Relaxed point defects in In2SnO5 (Pnma)

Each is one defect in a periodic cell, named by the atoms that it adds and removes. Nearby atoms may have rearranged, and its site needn't be the most stable one. Unless it was free, the lattice is the bulk crystal's, which may come from another functional.

Mn in place of one In atom (In31MnO80Sn16, charge +5, atomic moments summing to 0.9 μB), loosely relaxed in r2SCAN:
128
Lattice="7.239 -7.3509 0 7.239 7.3509 0 0 0 15.129" pbc="T T T"
O 8.161 -4.34 0.138
O 8.389 -0.86 0.115
O 8.399 2.653 0.122
O 8.186 6.098 0.13
O 11.778 -0.984 0.447
O 11.733 2.784 0.461
O 3.931 -0.837 0.628
O 3.938 2.662 0.565
Sn 11.897 0.905 0.98
Sn 4.502 -2.691 1.057
Sn 4.489 4.49 1.056
Sn 4.498 0.927 1.184
In 8.026 -6.31 1.252
In 7.915 -2.648 1.427
In 7.957 0.893 1.373
In 7.906 4.402 1.432
O 10.21 0.896 2.23
O 2.845 -2.859 2.262
O 10.094 -2.682 2.268
O 2.831 0.938 2.426
O 13.239 0.932 2.486
O 5.842 -2.709 2.58
O 5.837 0.916 2.633
O 5.846 4.518 2.58
O 7.994 6.405 2.626
O 7.997 -4.54 2.773
O 7.944 -0.867 2.781
O 7.945 2.666 2.798
In 9.875 -0.869 3.538
In 9.881 2.676 3.53
In 9.856 -4.59 3.641
In 2.607 -0.925 3.579
In 13.512 -0.875 3.806
In 6.258 -4.625 3.851
In 6.2 -0.921 3.894
In 6.197 2.74 3.907
O 11.614 -0.846 4.671
O 11.595 2.683 4.679
O 4.321 -0.935 4.767
O 4.332 2.77 4.814
O 9.561 -2.711 4.888
O 9.548 4.576 4.879
O 9.415 0.911 4.981
O 2.291 0.904 5.148
O 6.511 -2.833 5.23
O 6.431 0.915 5.229
O 6.535 4.71 5.214
O 6.554 -6.445 5.276
In 4.326 -2.832 6.002
In 11.59 -2.649 6.015
In 11.517 0.912 6.062
In 4.394 0.898 6.182
Sn 8.229 -2.725 6.333
Sn 8.233 4.591 6.339
Sn 8.041 0.921 6.492
Sn 8.145 -6.426 6.598
O 7.647 -0.994 7.032
O 7.659 2.847 7.024
O 7.872 -4.482 7.192
O 7.912 6.34 7.242
O 4.685 -4.598 7.299
O 11.951 -0.904 7.334
O 4.739 -1.218 7.409
O 4.771 3.111 7.425
O 9.835 -2.586 7.612
O 9.772 0.92 7.648
O 9.837 4.436 7.63
O 2.746 0.938 7.862
O 6.336 0.929 7.979
O 6.75 -6.412 8.257
Sn 6.21 -4.548 8.574
Sn 13.488 -0.933 8.619
Sn 6.332 -0.929 8.707
Sn 6.345 2.786 8.71
In 3.061 2.986 8.748
In 3.02 -1.114 8.759
In 10.123 -0.837 8.962
In 10.107 2.681 8.958
O 6.868 -2.827 9.218
O 6.882 4.674 9.245
O 8.348 -5.095 9.942
O 8.001 -0.685 9.873
O 8.013 2.517 9.876
O 1.017 -0.356 10.006
O 4.897 -4.619 10.085
O 12.179 -0.847 10.117
O 4.772 -0.719 10.07
O 4.788 2.562 10.074
O 2.776 -2.705 10.33
O 10.059 -2.743 10.289
O 10.181 0.919 10.33
Mn 1.022 0.984 10.968
In 8.137 -2.553 11.165
In 8.124 4.349 11.196
In 8.326 0.908 11.282
In 11.915 0.923 11.443
In 4.538 -2.702 11.467
In 4.643 0.924 11.503
In 4.53 4.524 11.483
O 6.871 -6.413 11.816
O 2.387 0.872 11.789
O 6.387 -2.474 12.293
O 6.378 4.292 12.303
O 6.541 0.919 12.388
O 8.335 -4.284 12.536
O 8.701 -0.884 12.519
O 8.721 2.696 12.534
O 11.768 -0.88 12.736
O 11.788 2.705 12.737
O 4.235 -0.797 12.759
O 4.19 2.626 12.751
O 8.309 6.002 12.79
In 6.582 -0.829 13.74
In 6.582 2.643 13.748
In 6.479 -4.343 13.829
In 6.385 6.186 13.896
Sn 9.779 -4.59 13.954
Sn 2.644 -0.916 14.011
Sn 10.041 -0.923 14.002
Sn 10.067 2.74 14.02
O 10.467 -2.775 14.35
O 3.256 -2.756 14.372
O 10.508 0.901 14.471
O 2.328 0.914 14.652
O 6.373 -6.449 14.785
O 6.184 -2.494 15.01
O 6.193 4.305 15.022
O 6.165 0.904 15.057

Mn in place of one In atom (In31MnO80Sn16, charge +4), loosely relaxed in HSE06:
128
Lattice="7.239 -7.3509 0 7.239 7.3509 0 0 0 15.129" pbc="T T T"
O 8.164 -4.396 0.222
O 8.418 -0.862 0.152
O 8.416 2.706 0.152
O 8.16 6.234 0.213
O 11.689 -0.967 0.501
O 3.993 -0.807 0.522
O 3.976 2.648 0.54
O 11.683 2.812 0.504
Sn 4.498 -2.642 1.039
Sn 11.916 0.922 0.972
Sn 4.501 4.487 1.036
In 8.049 -6.433 1.184
Sn 4.517 0.919 1.174
In 7.992 0.924 1.396
In 7.906 -2.669 1.468
In 7.905 4.511 1.462
O 2.871 -2.799 2.272
O 10.113 -2.707 2.271
O 10.233 0.928 2.25
O 2.807 0.916 2.386
O 13.299 0.924 2.433
O 5.839 -2.65 2.555
O 5.819 0.927 2.649
O 5.842 4.497 2.551
O 7.987 -4.459 2.848
O 7.963 -0.842 2.801
O 7.961 2.689 2.8
O 7.985 6.308 2.842
In 9.894 -0.87 3.516
In 9.891 2.717 3.524
In 9.854 -4.59 3.609
In 2.616 -0.919 3.609
In 6.266 -4.645 3.87
In 6.207 -0.908 3.903
In 13.5 -0.868 3.861
In 6.21 2.756 3.905
O 11.608 -0.847 4.656
O 11.609 2.696 4.66
O 4.321 -0.904 4.78
O 4.323 2.751 4.774
O 9.578 -2.701 4.922
O 9.582 4.547 4.922
O 9.431 0.929 5.023
O 2.262 0.927 5.136
O 6.512 -2.79 5.234
O 6.513 4.629 5.227
O 6.524 -6.432 5.284
O 6.439 0.916 5.26
In 4.338 -2.823 6.008
In 11.572 -2.69 6.004
In 4.356 0.925 6.134
In 11.466 0.921 6.056
Sn 8.23 -2.741 6.341
Sn 8.23 4.574 6.338
Sn 8.045 0.922 6.529
Sn 8.13 -6.434 6.582
O 7.804 -4.501 7.139
O 7.713 -1.006 7.062
O 7.692 2.846 7.059
O 7.799 6.332 7.133
O 4.661 -4.594 7.293
O 11.897 -0.926 7.282
O 4.793 -1.226 7.409
O 4.782 3.046 7.403
O 9.829 -2.651 7.642
O 9.825 4.484 7.64
O 9.776 0.92 7.689
O 2.75 0.912 7.811
O 6.461 0.913 8.049
O 6.75 -6.439 8.27
Sn 6.189 -4.575 8.558
Sn 13.416 -0.947 8.553
Sn 6.364 -0.951 8.72
Sn 6.354 2.777 8.72
In 3.099 -1.131 8.76
In 3.092 2.96 8.76
In 10.1 -0.849 8.992
In 10.105 2.686 8.994
O 6.861 -2.858 9.199
O 6.833 4.688 9.208
O 8.409 -5.149 9.879
O 8.013 -0.716 9.911
O 1.192 -0.403 9.879
O 8.003 2.546 9.908
O 4.911 -4.691 10.071
O 12.124 -0.818 10.056
O 4.796 -0.7 10.058
O 4.785 2.506 10.054
O 2.817 -2.777 10.32
O 10.054 -2.765 10.324
O 10.143 0.927 10.376
Mn 1.053 0.901 10.829
In 8.141 -2.526 11.22
In 8.137 4.362 11.211
In 8.299 0.919 11.301
In 11.892 0.917 11.438
In 4.508 -2.655 11.531
In 4.638 0.91 11.545
In 4.499 4.475 11.541
O 6.903 -6.459 11.604
O 2.304 0.918 11.757
O 6.363 -2.332 12.269
O 6.36 4.16 12.258
O 6.527 0.911 12.427
O 8.271 -4.156 12.646
O 8.733 -0.847 12.572
O 8.719 2.684 12.575
O 8.262 5.999 12.634
O 4.572 -4.626 12.746
O 11.81 -0.896 12.741
O 4.052 -0.801 12.675
O 4.065 2.62 12.69
In 6.686 -0.82 13.795
In 6.681 2.655 13.786
In 6.481 -4.349 13.868
In 6.476 6.19 13.866
Sn 9.743 -4.577 13.978
Sn 2.499 -0.94 13.969
Sn 10.085 -0.919 14.045
Sn 10.081 2.755 14.041
O 10.469 -2.78 14.369
O 3.219 -2.736 14.372
O 10.513 0.919 14.467
O 2.323 0.916 14.572
O 13.549 0.924 14.716
O 6.203 -2.518 14.999
O 6.2 4.351 14.993
O 6.234 0.924 15.088

Mn in place of one In atom (In31MnO80Sn16, charge +2, atomic moments summing to 1.9 μB), loosely relaxed in HSE06:
128
Lattice="7.239 -7.3509 0 7.239 7.3509 0 0 0 15.129" pbc="T T T"
O 8.193 6.301 0.01
O 8.311 -0.851 0.074
O 8.355 2.682 0.084
O 8.294 -4.44 0.251
O 11.957 -0.916 0.52
O 4.016 -0.882 0.634
O 11.498 2.78 0.552
O 4.023 2.761 0.673
Sn 11.743 -2.76 1.145
Sn 4.527 -2.721 1.055
Sn 4.462 0.942 1.116
Sn 11.85 0.947 1.063
In 7.991 -6.361 1.331
In 7.911 0.93 1.349
In 7.929 -2.661 1.415
In 7.937 4.526 1.39
O 2.837 -2.807 2.241
O 10.08 -2.615 2.328
O 10.174 0.893 2.29
O 2.797 0.939 2.376
O 5.888 -2.724 2.524
O 13.191 0.965 2.55
O 5.817 0.948 2.57
O 5.83 4.586 2.642
O 7.956 6.412 2.71
O 7.976 -4.549 2.85
O 7.929 -0.836 2.768
O 7.933 2.73 2.751
In 9.825 -4.536 3.648
In 2.598 -0.921 3.59
In 9.865 2.724 3.554
In 9.807 -0.841 3.651
In 6.246 -4.621 3.917
In 6.199 -0.888 3.881
In 13.475 -0.9 3.891
In 6.182 2.777 3.891
O 4.339 -0.974 4.688
O 11.592 2.719 4.737
O 11.561 -0.846 4.759
O 4.286 2.795 4.765
O 9.517 4.566 4.837
O 9.473 -2.684 4.977
O 9.403 1.017 4.986
O 6.478 -2.793 5.168
O 2.299 0.789 5.155
O 6.411 1.016 5.215
O 6.502 4.652 5.241
O 6.546 -6.538 5.3
In 4.457 -2.819 6.134
In 11.458 -2.693 6.11
In 11.542 0.904 6.131
In 4.316 0.928 6.158
Sn 8.25 4.55 6.298
Sn 8.095 -2.719 6.447
Sn 8.042 1.008 6.49
Sn 0.916 0.827 6.609
O 7.669 -0.868 6.862
O 7.913 -4.602 6.957
O 7.629 2.897 7.094
O 7.848 6.22 7.24
O 4.593 -0.931 7.304
O 4.735 -4.763 7.414
O 11.956 -0.97 7.424
O 4.596 2.94 7.408
O 9.928 4.438 7.565
O 9.76 -2.601 7.675
O 9.769 0.912 7.657
O 2.586 0.883 7.932
O 6.433 -2.749 7.964
O 6.449 0.938 8.015
O 6.848 -6.469 8.278
Sn 6.273 -0.908 8.602
Sn 6.443 -4.585 8.655
Sn 13.54 -0.947 8.688
Sn 6.188 2.735 8.709
In 2.975 -1.103 8.778
In 10.06 -4.432 8.893
In 10.287 2.654 8.92
In 10.174 -0.854 8.972
O 6.398 4.57 9.416
O 8.103 -4.249 9.743
O 7.92 -0.895 9.821
O 7.918 2.509 9.845
O 0.919 -0.905 9.956
O 4.788 -0.847 10.036
O 5.074 -4.559 10.125
O 12.24 -0.671 10.15
O 4.682 2.449 10.066
O 2.856 -2.886 10.273
O 10.184 0.958 10.343
O 10.245 -2.602 10.35
O 2.415 1.038 11.132
In 8.166 4.252 11.076
In 8.27 -2.698 11.184
In 8.267 0.856 11.167
Mn 1.092 0.108 11.333
In 12.004 0.992 11.441
In 4.758 4.654 11.388
In 4.58 -2.724 11.455
In 4.558 0.938 11.555
O 6.932 -6.624 11.991
O 6.446 -2.528 12.239
O 6.52 0.934 12.325
O 1.532 -1.174 12.383
O 6.562 4.54 12.386
O 8.666 -0.87 12.469
O 8.707 2.654 12.511
O 8.488 -4.133 12.755
O 11.741 -0.852 12.784
O 4.329 -0.821 12.79
O 11.801 2.683 12.786
O 4.371 2.778 12.824
In 6.541 -0.851 13.676
In 6.556 2.696 13.73
In 6.622 -4.376 13.791
Sn 9.976 -0.896 13.932
Sn 9.943 -4.495 14.045
Sn 10.042 2.707 14.007
In 6.316 6.294 14.014
Sn 2.711 -0.915 14.055
O 3.194 -2.775 14.34
O 10.442 0.869 14.545
O 10.429 -2.65 14.57
O 2.765 0.962 14.561
O 6.328 -6.303 14.866
O 6.196 -2.603 14.962
O 6.132 0.915 14.999
O 6.22 4.36 15.082

Mn in place of one In atom (In31MnO80Sn16, charge +1, atomic moments summing to 2.9 μB), relaxed in HSE06:
128
Lattice="7.239 -7.3509 0 7.239 7.3509 0 0 0 15.129" pbc="T T T"
O 8.266 -4.612 0.07
O 1.036 -0.883 0.065
O 8.284 -0.911 0.121
O 8.289 2.765 0.116
O 11.396 2.782 0.543
O 4.144 -0.914 0.626
O 11.397 -0.914 0.581
O 4.142 2.773 0.656
Sn 11.736 0.937 1.028
Sn 4.517 -2.747 1.064
Sn 11.745 -2.742 1.094
Sn 4.522 0.928 1.098
In 7.902 -6.426 1.361
In 7.928 -2.747 1.364
In 7.917 0.93 1.384
In 7.931 4.601 1.36
O 2.827 -2.774 2.282
O 10.042 -2.729 2.323
O 2.818 0.927 2.32
O 10.068 0.92 2.283
O 13.105 0.921 2.498
O 5.856 -2.767 2.559
O 5.844 0.938 2.6
O 5.796 4.617 2.618
O 7.93 -4.599 2.771
O 7.912 -0.913 2.785
O 7.909 2.789 2.773
O 7.928 6.415 2.751
In 9.816 -4.579 3.613
In 2.606 -0.911 3.562
In 9.819 2.717 3.595
In 9.788 -0.883 3.658
In 6.191 -4.599 3.887
In 6.204 -0.911 3.921
In 13.418 -0.931 3.889
In 6.185 2.771 3.923
O 4.321 -0.928 4.729
O 11.552 2.667 4.736
O 11.528 -0.866 4.795
O 4.286 2.773 4.782
O 9.321 0.959 4.921
O 9.563 4.593 4.942
O 9.464 -2.753 5.016
O 2.243 0.855 5.031
O 6.497 -6.493 5.202
O 6.519 4.636 5.25
O 6.45 -2.805 5.255
O 6.398 0.965 5.271
In 4.331 -2.761 6.14
In 11.466 -2.761 6.159
In 4.311 0.905 6.163
In 11.648 0.906 6.216
Sn 8.241 4.62 6.387
Sn 8.116 -2.792 6.512
Sn 0.874 0.851 6.49
Sn 8.087 0.96 6.488
O 7.752 -0.923 6.92
O 7.809 -4.656 7.011
O 7.712 2.865 7.027
O 7.771 6.355 7.145
O 4.66 -4.529 7.39
O 4.674 -0.955 7.397
O 11.933 -1.099 7.479
O 4.707 2.868 7.458
O 9.87 0.908 7.618
O 2.626 0.911 7.745
O 9.829 4.605 7.711
O 9.773 -2.789 7.756
O 6.376 -6.456 7.977
O 6.652 0.928 8.125
O 6.808 -2.796 8.324
Sn 6.349 -0.925 8.632
Sn 6.333 -4.642 8.679
Sn 6.359 2.773 8.685
Sn 13.576 -0.882 8.775
In 10.201 2.721 8.918
In 10.194 -0.951 8.963
In 2.944 -0.876 9.014
In 2.971 2.73 9.01
O 6.89 4.63 9.143
O 8.11 2.528 9.837
O 8.038 -0.936 9.871
O 7.966 -4.84 9.979
O 0.745 -0.405 9.992
O 4.903 -4.523 10.088
O 4.963 -0.883 10.103
O 12.157 -0.903 10.177
O 5 2.645 10.161
O 10.186 0.88 10.333
O 10.171 -2.852 10.396
O 2.819 -2.631 10.392
O 2.817 0.977 10.529
In 8.143 4.378 10.995
In 8.271 -2.783 11.163
In 8.299 0.832 11.208
Mn 1.069 0.982 11.238
In 4.614 -2.741 11.481
In 4.658 0.923 11.524
In 11.897 0.932 11.471
In 4.691 4.614 11.512
O 6.62 -6.313 12.111
O 6.552 -2.814 12.278
O 6.626 4.689 12.326
O 6.559 0.86 12.354
O 8.677 -4.759 12.463
O 8.647 -0.982 12.531
O 1.376 -0.451 12.519
O 8.578 2.71 12.519
O 4.422 -0.93 12.778
O 11.698 -0.893 12.816
O 4.485 2.807 12.827
O 11.63 2.762 12.757
In 6.566 -4.597 13.662
In 6.578 -0.917 13.733
In 6.602 6.488 13.673
In 6.581 2.754 13.758
Sn 2.723 -0.854 13.966
Sn 9.985 -0.92 14.02
Sn 2.744 2.742 13.995
Sn 9.951 2.779 13.982
O 3.026 -2.711 14.41
O 10.286 -2.769 14.483
O 3.2 0.939 14.495
O 10.296 0.934 14.47
O 13.417 0.941 14.879
O 6.214 -2.738 14.957
O 6.223 0.93 15.018
O 6.221 4.604 15.009

Mn in place of one In atom (In31MnO80Sn16, atomic moments summing to 3.9 μB), loosely relaxed in HSE06:
128
Lattice="7.239 -7.3509 0 7.239 7.3509 0 0 0 15.129" pbc="T T T"
O 1.029 -0.915 0.147
O 8.278 -4.586 0.163
O 8.289 -0.92 0.151
O 8.283 2.753 0.15
O 4.15 -0.917 0.613
O 11.447 -0.913 0.592
O 4.164 2.759 0.63
O 11.425 2.768 0.583
Sn 4.521 -2.75 1.082
Sn 4.518 0.918 1.096
Sn 11.773 0.929 1.066
Sn 4.533 4.6 1.086
In 7.934 -6.425 1.394
In 7.92 -2.748 1.401
In 7.922 0.918 1.396
In 7.922 4.59 1.392
O 2.84 -2.772 2.314
O 10.092 -2.74 2.32
O 2.836 0.917 2.333
O 10.103 0.919 2.316
O 13.148 0.933 2.523
O 5.873 -2.754 2.561
O 5.873 0.916 2.568
O 5.886 4.6 2.563
O 7.953 -4.577 2.818
O 7.941 -0.916 2.811
O 7.938 2.746 2.81
O 7.949 6.428 2.809
In 9.844 -4.584 3.626
In 2.598 -0.926 3.629
In 9.841 -0.91 3.622
In 9.834 2.749 3.624
In 6.22 -4.594 3.934
In 6.213 -0.926 3.937
In 13.461 -0.924 3.934
In 6.216 2.753 3.941
O 4.321 -0.942 4.747
O 11.569 -0.898 4.748
O 11.563 2.739 4.747
O 4.324 2.766 4.748
O 9.504 -2.743 5.01
O 2.286 0.914 5.03
O 9.484 0.918 4.991
O 9.493 4.582 5.006
O 6.492 -6.434 5.223
O 6.469 -2.784 5.244
O 6.446 0.905 5.234
O 6.463 4.6 5.244
In 4.293 -2.776 6.166
In 11.531 -2.754 6.167
In 4.307 0.908 6.18
In 11.552 0.914 6.177
Sn 8.14 -2.762 6.485
Sn 0.906 0.91 6.482
Sn 8.13 0.908 6.465
Sn 8.135 4.579 6.484
O 7.765 -0.924 6.944
O 7.754 2.74 6.932
O 7.848 -4.605 6.999
O 7.821 6.423 6.973
O 4.666 -4.597 7.408
O 4.635 -0.956 7.399
O 11.898 -0.938 7.41
O 4.629 2.762 7.4
O 9.811 -2.747 7.741
O 9.819 0.914 7.71
O 9.809 4.565 7.736
O 2.591 0.906 7.782
O 6.634 -6.44 8.12
O 6.631 0.907 8.147
O 6.704 -2.77 8.203
O 6.704 4.583 8.207
Sn 6.357 -4.614 8.684
Sn 6.305 -0.928 8.658
Sn 6.301 2.74 8.651
Sn 6.354 6.432 8.673
In 2.884 -0.93 8.99
In 10.181 -0.923 8.968
In 2.884 2.746 8.992
In 10.187 2.741 8.964
O 8.01 -4.657 9.946
O 7.985 -0.912 9.896
O 7.984 2.729 9.888
O 8.019 6.445 9.902
O 4.969 -4.584 10.121
O 4.913 -0.876 10.112
O 12.218 -0.939 10.127
O 4.923 2.702 10.119
O 2.905 -2.771 10.391
O 10.151 -2.758 10.386
O 10.166 0.911 10.369
O 2.762 0.918 10.539
In 8.236 4.597 11.148
In 8.261 -2.775 11.201
In 8.258 0.911 11.182
Mn 1.055 0.928 11.28
In 4.628 -2.753 11.517
In 4.606 0.919 11.516
In 11.924 0.923 11.468
In 4.64 4.596 11.513
O 6.641 -6.391 12.157
O 6.529 -2.741 12.305
O 6.525 0.904 12.317
O 6.545 4.599 12.307
O 1.338 -0.806 12.544
O 8.6 -4.597 12.575
O 8.623 -0.921 12.559
O 8.601 2.745 12.554
O 4.389 -0.915 12.802
O 11.68 -0.884 12.802
O 11.663 2.739 12.798
O 4.411 2.767 12.812
In 6.584 -4.583 13.703
In 6.571 -0.908 13.727
In 6.573 2.747 13.729
In 6.577 6.44 13.708
Sn 2.705 -0.901 14.019
Sn 9.976 -0.911 14.03
Sn 2.722 2.764 14.04
Sn 9.964 2.758 14.02
O 3.06 -2.746 14.475
O 10.341 -2.748 14.496
O 3.072 0.928 14.527
O 10.3 0.924 14.525
O 13.446 0.934 14.897
O 6.214 -2.738 14.968
O 6.206 0.92 14.983
O 6.22 4.587 14.968
